Relaxed structures: Mg2ZnN2

Films of Mg2ZnN2 with (110) faces were cut to different thicknesses. Each has the bulk's composition, and bare surfaces. Indices refer to the conventional cell of the ordered crystal (I4/mmm). The in-plane lattice was held at the bulk's, and all atoms relaxed.

Mg2ZnN2 (I4/mmm), relaxed in HSE06 (our DFT code):
{"group": "I4/mmm", "cell": {"a": 3.129, "c": 12.18}, "sites": [["Mg", "4e", 0, 0, 0.3266], ["N", "4e", 0, 0, 0.1501], ["Zn", "2a", 0, 0, 0]]}

Mg2ZnN2 (I4/mmm), relaxed in r2SCAN+D3(BJ)-ATM (our DFT code):
{"group": "I4/mmm", "cell": {"a": 3.114, "c": 12.104}, "sites": [["Mg", "4e", 0, 0, 0.3279], ["N", "4e", 0, 0, 0.1505], ["Zn", "2a", 0, 0, 0]]}

Mg2ZnN2 (I4/mmm), relaxed in LDA (CP2K):
{"group": "I4/mmm", "cell": {"a": 3.115, "c": 12.078}, "sites": [["Mg", "4e", 0, 0, 0.3294], ["N", "4e", 0, 0, 0.1504], ["Zn", "2a", 0, 0, 0]]}

The (110) surface of Mg2ZnN2 (I4/mmm), 6.6 Å film, relaxed in HSE06 (our DFT code):
15
Lattice="4.4245 0 0 -2.2123 6.0898 0 0 0 17.4237" pbc="T T F"
Zn 2.212 0 6.258
N 2.212 1.819 6.481
N 0 4.27 6.481
Mg 0 2.174 6.579
Mg 2.212 3.916 6.579
Zn 0 0 8.712
N 0 1.844 8.712
Mg 2.212 2.045 8.712
Mg 0 4.044 8.712
N 2.212 4.246 8.712
Mg 0 2.174 10.845
Mg 2.212 3.916 10.845
N 2.212 1.819 10.943
N 0 4.27 10.943
Zn 2.212 0 11.166

The (110) surface of Mg2ZnN2 (I4/mmm), 6.6 Å film, relaxed in PBEsol (our DFT code):
15
Lattice="4.4237 0 0 -2.2119 6.0586 0 0 0 17.4237" pbc="T T F"
Zn 2.212 0 6.306
N 2.212 1.814 6.481
N 0 4.244 6.481
Mg 0 2.139 6.568
Mg 2.212 3.919 6.568
Zn 0 0 8.712
N 0 1.836 8.712
Mg 2.212 2.022 8.712
Mg 0 4.037 8.712
N 2.212 4.223 8.712
N 2.212 1.814 10.943
Mg 0 2.139 10.856
Mg 2.212 3.919 10.856
N 0 4.244 10.943
Zn 2.212 0 11.118

The (110) surface of Mg2ZnN2 (I4/mmm), 6.6 Å film, relaxed in r2SCAN (our DFT code):
15
Lattice="4.4236 0 0 -2.2118 6.0663 0 0 0 17.4237" pbc="T T F"
Zn 2.212 0 6.286
N 2.212 1.816 6.482
N 0 4.25 6.482
Mg 0 2.148 6.57
Mg 2.212 3.918 6.57
Zn 0 0 8.712
N 0 1.839 8.712
Mg 2.212 2.03 8.712
Mg 0 4.036 8.712
N 2.212 4.227 8.712
N 2.212 1.816 10.941
Mg 0 2.148 10.854
Mg 2.212 3.918 10.854
N 0 4.25 10.941
Zn 2.212 0 11.138

The (110) surface of Mg2ZnN2 (I4/mmm), 6.6 Å film, relaxed in r2SCAN+D3(BJ)-ATM (our DFT code):
15
Lattice="4.4045 0 0 -2.2023 6.0522 0 0 0 17.4237" pbc="T T F"
Zn 2.202 0 6.293
N 2.202 1.813 6.484
N 0 4.239 6.484
Mg 0 2.14 6.572
Mg 2.202 3.912 6.572
Zn 0 0 8.712
N 0 1.836 8.712
Mg 2.202 2.025 8.712
Mg 0 4.027 8.712
N 2.202 4.216 8.712
N 2.202 1.813 10.939
Mg 0 2.14 10.851
Mg 2.202 3.912 10.851
N 0 4.239 10.939
Zn 2.202 0 11.131

The (110) surface of Mg2ZnN2 (I4/mmm), 6.6 Å film, relaxed in LDA (CP2K):
15
Lattice="4.4049 0 0 -2.2024 6.0388 0 0 0 17.4237" pbc="T T F"
Zn 2.202 0 6.306
N 2.202 1.807 6.506
N 0 4.232 6.506
Mg 0 2.116 6.567
Mg 2.202 3.923 6.567
Zn 0 0 8.712
N 0 1.829 8.712
Mg 2.202 2.009 8.712
Mg 0 4.03 8.712
N 2.202 4.21 8.712
N 2.202 1.807 10.918
Mg 0 2.116 10.857
Mg 2.202 3.923 10.857
N 0 4.232 10.918
Zn 2.202 0 11.118

The (110) surface of Mg2ZnN2 (I4/mmm), 8.8 Å film, relaxed in HSE06 (our DFT code):
20
Lattice="4.4245 0 0 -2.2123 6.0898 0 0 0 19.6356" pbc="T T F"
Zn 2.212 0 6.266
N 2.212 1.821 6.483
N 0 4.268 6.483
Mg 0 2.173 6.574
Mg 2.212 3.917 6.574
Zn 0 0 8.665
N 0 1.834 8.715
Mg 2.212 2.082 8.726
Mg 0 4.008 8.726
N 2.212 4.256 8.715
N 2.212 1.834 10.92
Mg 0 2.082 10.909
Mg 2.212 4.008 10.909
N 0 4.256 10.92
Zn 2.212 0 10.971
Mg 2.212 2.173 13.062
Mg 0 3.917 13.062
N 0 1.821 13.152
N 2.212 4.268 13.152
Zn 0 0 13.369

The (110) surface of Mg2ZnN2 (I4/mmm), 8.8 Å film, relaxed in PBEsol (our DFT code):
20
Lattice="4.4237 0 0 -2.2119 6.0586 0 0 0 19.6356" pbc="T T F"
Zn 2.212 0 6.315
N 2.212 1.816 6.484
N 0 4.242 6.484
Mg 0 2.138 6.563
Mg 2.212 3.92 6.563
Zn 0 0 8.675
N 0 1.828 8.715
Mg 2.212 2.054 8.723
Mg 0 4.004 8.723
N 2.212 4.231 8.715
N 2.212 1.828 10.921
Mg 0 2.054 10.912
Mg 2.212 4.004 10.912
N 0 4.231 10.921
Zn 2.212 0 10.961
Mg 2.212 2.138 13.073
Mg 0 3.92 13.073
N 0 1.816 13.152
N 2.212 4.242 13.152
Zn 0 0 13.32

The (110) surface of Mg2ZnN2 (I4/mmm), 8.8 Å film, relaxed in r2SCAN (our DFT code):
20
Lattice="4.4236 0 0 -2.2118 6.0663 0 0 0 19.6356" pbc="T T F"
Zn 2.212 0 6.295
N 2.212 1.818 6.485
N 0 4.248 6.485
Mg 0 2.147 6.564
Mg 2.212 3.919 6.564
Zn 0 0 8.673
N 0 1.83 8.714
Mg 2.212 2.063 8.725
Mg 0 4.003 8.725
N 2.212 4.236 8.714
N 2.212 1.83 10.921
Mg 0 2.063 10.911
Mg 2.212 4.003 10.911
N 0 4.236 10.921
Zn 2.212 0 10.963
Mg 2.212 2.147 13.071
Mg 0 3.919 13.071
N 0 1.818 13.15
N 2.212 4.248 13.15
Zn 0 0 13.341

The (110) surface of Mg2ZnN2 (I4/mmm), 8.8 Å film, relaxed in r2SCAN+D3(BJ)-ATM (our DFT code):
20
Lattice="4.4045 0 0 -2.2023 6.0522 0 0 0 19.6356" pbc="T T F"
Zn 2.202 0 6.305
N 2.202 1.815 6.491
N 0 4.237 6.491
Mg 0 2.139 6.571
Mg 2.202 3.913 6.571
Zn 0 0 8.679
N 0 1.827 8.718
Mg 2.202 2.057 8.728
Mg 0 3.995 8.728
N 2.202 4.225 8.718
N 2.202 1.827 10.918
Mg 0 2.057 10.908
Mg 2.202 3.995 10.908
N 0 4.225 10.918
Zn 2.202 0 10.956
N 0 1.815 13.145
Mg 2.202 2.139 13.064
Mg 0 3.913 13.064
N 2.202 4.237 13.145
Zn 0 0 13.33

The (110) surface of Mg2ZnN2 (I4/mmm), 11.1 Å film, relaxed in HSE06 (our DFT code):
25
Lattice="4.4245 0 0 -2.2123 6.0898 0 0 0 21.8474" pbc="T T F"
Zn 2.212 0 6.266
N 2.212 1.821 6.483
N 0 4.268 6.483
Mg 0 2.172 6.574
Mg 2.212 3.918 6.574
Zn 0 0 8.674
N 0 1.836 8.718
Mg 2.212 2.082 8.722
Mg 0 4.008 8.722
N 2.212 4.253 8.718
Zn 2.212 0 10.924
N 2.212 1.824 10.924
Mg 0 2.114 10.924
Mg 2.212 3.976 10.924
N 0 4.265 10.924
N 0 1.836 13.129
Mg 2.212 2.082 13.125
Mg 0 4.008 13.125
N 2.212 4.253 13.129
Zn 0 0 13.174
Mg 0 2.172 15.273
Mg 2.212 3.918 15.273
N 2.212 1.821 15.365
N 0 4.268 15.365
Zn 2.212 0 15.582

The (110) surface of Mg2ZnN2 (I4/mmm), 11.1 Å film, relaxed in PBEsol (our DFT code):
25
Lattice="4.4237 0 0 -2.2119 6.0586 0 0 0 21.8474" pbc="T T F"
Zn 2.212 0 6.315
N 2.212 1.816 6.483
N 0 4.242 6.483
Mg 0 2.137 6.563
Mg 2.212 3.921 6.563
Zn 0 0 8.684
N 0 1.83 8.718
Mg 2.212 2.054 8.719
Mg 0 4.005 8.719
N 2.212 4.229 8.718
Zn 2.212 0 10.924
N 2.212 1.819 10.924
Mg 0 2.083 10.924
Mg 2.212 3.975 10.924
N 0 4.239 10.924
N 0 1.83 13.13
Mg 2.212 2.054 13.128
Mg 0 4.005 13.128
N 2.212 4.229 13.13
Zn 0 0 13.164
Mg 0 2.137 15.284
Mg 2.212 3.921 15.284
N 2.212 1.816 15.365
N 0 4.242 15.365
Zn 2.212 0 15.533

The (110) surface of Mg2ZnN2 (I4/mmm), 11.1 Å film, relaxed in r2SCAN (our DFT code):
25
Lattice="4.4236 0 0 -2.2118 6.0663 0 0 0 21.8474" pbc="T T F"
Zn 2.212 0 6.294
N 2.212 1.818 6.485
N 0 4.248 6.485
Mg 0 2.146 6.565
Mg 2.212 3.92 6.565
Zn 0 0 8.682
N 0 1.832 8.717
Mg 2.212 2.063 8.721
Mg 0 4.004 8.721
N 2.212 4.234 8.717
Zn 2.212 0 10.924
N 2.212 1.821 10.924
Mg 0 2.092 10.924
Mg 2.212 3.974 10.924
N 0 4.245 10.924
N 0 1.832 13.13
Mg 2.212 2.063 13.127
Mg 0 4.004 13.127
N 2.212 4.234 13.13
Zn 0 0 13.165
Mg 0 2.146 15.282
Mg 2.212 3.92 15.282
N 2.212 1.818 15.363
N 0 4.248 15.363
Zn 2.212 0 15.553

The (110) surface of Mg2ZnN2 (I4/mmm), 11.1 Å film, relaxed in r2SCAN+D3(BJ)-ATM (our DFT code):
25
Lattice="4.4045 0 0 -2.2023 6.0522 0 0 0 21.8474" pbc="T T F"
Zn 2.202 0 6.309
N 2.202 1.815 6.495
N 0 4.237 6.495
Mg 0 2.138 6.576
Mg 2.202 3.914 6.576
Zn 0 0 8.693
N 0 1.829 8.725
Mg 2.202 2.057 8.728
Mg 0 3.995 8.728
N 2.202 4.223 8.725
Zn 2.202 0 10.924
N 2.202 1.818 10.924
Mg 0 2.086 10.924
Mg 2.202 3.966 10.924
N 0 4.234 10.924
N 0 1.829 13.123
Mg 2.202 2.057 13.119
Mg 0 3.995 13.119
N 2.202 4.223 13.123
Zn 0 0 13.155
Mg 0 2.138 15.271
Mg 2.202 3.914 15.271
N 2.202 1.815 15.353
N 0 4.237 15.353
Zn 2.202 0 15.538

The (110) surface of Mg2ZnN2 (I4/mmm), 13.3 Å film, relaxed in HSE06 (our DFT code):
30
Lattice="4.4245 0 0 -2.2123 6.0898 0 0 0 24.0593" pbc="T T F"
Zn 2.212 0 6.265
N 2.212 1.821 6.483
N 0 4.268 6.483
Mg 0 2.172 6.574
Mg 2.212 3.917 6.574
Zn 0 0 8.673
N 0 1.836 8.718
Mg 2.212 2.081 8.722
Mg 0 4.009 8.722
N 2.212 4.253 8.718
Zn 2.212 0 10.932
N 2.212 1.827 10.926
Mg 0 2.114 10.919
Mg 2.212 3.976 10.919
N 0 4.263 10.926
Zn 0 0 13.127
N 0 1.827 13.133
Mg 2.212 2.114 13.14
Mg 0 3.976 13.14
N 2.212 4.263 13.133
N 2.212 1.836 15.342
Mg 0 2.081 15.337
Mg 2.212 4.009 15.337
N 0 4.253 15.342
Zn 2.212 0 15.386
Mg 2.212 2.172 17.485
Mg 0 3.917 17.485
N 0 1.821 17.576
N 2.212 4.268 17.576
Zn 0 0 17.794

The (110) surface of Mg2ZnN2 (I4/mmm), 13.3 Å film, relaxed in PBEsol (our DFT code):
30
Lattice="4.4237 0 0 -2.2119 6.0586 0 0 0 24.0593" pbc="T T F"
Zn 2.212 0 6.314
N 2.212 1.816 6.483
N 0 4.243 6.483
Mg 0 2.138 6.563
Mg 2.212 3.921 6.563
Zn 0 0 8.683
N 0 1.83 8.717
Mg 2.212 2.053 8.72
Mg 0 4.006 8.72
N 2.212 4.229 8.717
Zn 2.212 0 10.932
N 2.212 1.821 10.926
Mg 0 2.083 10.92
Mg 2.212 3.976 10.92
N 0 4.237 10.926
Zn 0 0 13.127
N 0 1.821 13.133
Mg 2.212 2.083 13.14
Mg 0 3.976 13.14
N 2.212 4.237 13.133
N 2.212 1.83 15.342
Mg 0 2.053 15.34
Mg 2.212 4.006 15.34
N 0 4.229 15.342
Zn 2.212 0 15.376
Mg 2.212 2.138 17.496
Mg 0 3.921 17.496
N 0 1.816 17.576
N 2.212 4.243 17.576
Zn 0 0 17.745

The (110) surface of Mg2ZnN2 (I4/mmm), 13.3 Å film, relaxed in r2SCAN (our DFT code):
30
Lattice="4.4236 0 0 -2.2118 6.0663 0 0 0 24.0593" pbc="T T F"
Zn 2.212 0 6.294
N 2.212 1.818 6.485
N 0 4.248 6.485
Mg 0 2.147 6.565
Mg 2.212 3.92 6.565
Zn 0 0 8.682
N 0 1.832 8.717
Mg 2.212 2.062 8.721
Mg 0 4.005 8.721
N 2.212 4.234 8.717
Zn 2.212 0 10.933
N 2.212 1.823 10.927
Mg 0 2.092 10.92
Mg 2.212 3.975 10.92
N 0 4.243 10.927
Zn 0 0 13.127
N 0 1.823 13.133
Mg 2.212 2.092 13.14
Mg 0 3.975 13.14
N 2.212 4.243 13.133
N 2.212 1.832 15.342
Mg 0 2.062 15.338
Mg 2.212 4.005 15.338
N 0 4.234 15.342
Zn 2.212 0 15.378
Mg 2.212 2.147 17.494
Mg 0 3.92 17.494
N 0 1.818 17.574
N 2.212 4.248 17.574
Zn 0 0 17.765

The (110) surface of Mg2ZnN2 (I4/mmm), 13.3 Å film, relaxed in r2SCAN+D3(BJ)-ATM (our DFT code):
30
Lattice="4.4045 0 0 -2.2023 6.0522 0 0 0 24.0593" pbc="T T F"
Zn 2.202 0 6.313
N 2.202 1.815 6.5
N 0 4.237 6.5
Mg 0 2.139 6.581
Mg 2.202 3.914 6.581
Zn 0 0 8.696
N 0 1.829 8.729
Mg 2.202 2.056 8.733
Mg 0 3.996 8.733
N 2.202 4.223 8.729
Zn 2.202 0 10.937
N 2.202 1.82 10.931
Mg 0 2.085 10.924
Mg 2.202 3.967 10.924
N 0 4.232 10.931
Zn 0 0 13.122
N 0 1.82 13.129
Mg 2.202 2.085 13.136
Mg 0 3.967 13.136
N 2.202 4.232 13.129
N 2.202 1.829 15.331
Mg 0 2.056 15.326
Mg 2.202 3.996 15.326
N 0 4.223 15.331
Zn 2.202 0 15.363
Mg 2.202 2.139 17.479
Mg 0 3.914 17.479
N 0 1.815 17.56
N 2.202 4.237 17.56
Zn 0 0 17.746

The (110) surface of Mg2ZnN2 (I4/mmm), 13.3 Å film, relaxed in LDA (CP2K):
30
Lattice="4.4049 0 0 -2.2024 6.0388 0 0 0 24.0593" pbc="T T F"
Zn 2.202 0 6.329
N 2.202 1.808 6.524
N 0 4.231 6.524
Mg 0 2.116 6.575
Mg 2.202 3.923 6.575
Zn 0 0 8.7
N 0 1.823 8.732
Mg 2.202 2.035 8.734
Mg 0 4.004 8.734
N 2.202 4.216 8.732
Zn 2.202 0 10.938
N 2.202 1.815 10.932
Mg 0 2.064 10.927
Mg 2.202 3.975 10.927
N 0 4.224 10.932
Zn 0 0 13.122
N 0 1.815 13.127
Mg 2.202 2.064 13.132
Mg 0 3.975 13.132
N 2.202 4.224 13.127
N 2.202 1.823 15.327
Mg 0 2.035 15.325
Mg 2.202 4.004 15.325
N 0 4.216 15.327
Zn 2.202 0 15.359
N 0 1.808 17.536
Mg 2.202 2.116 17.484
Mg 0 3.923 17.484
N 2.202 4.231 17.536
Zn 0 0 17.731
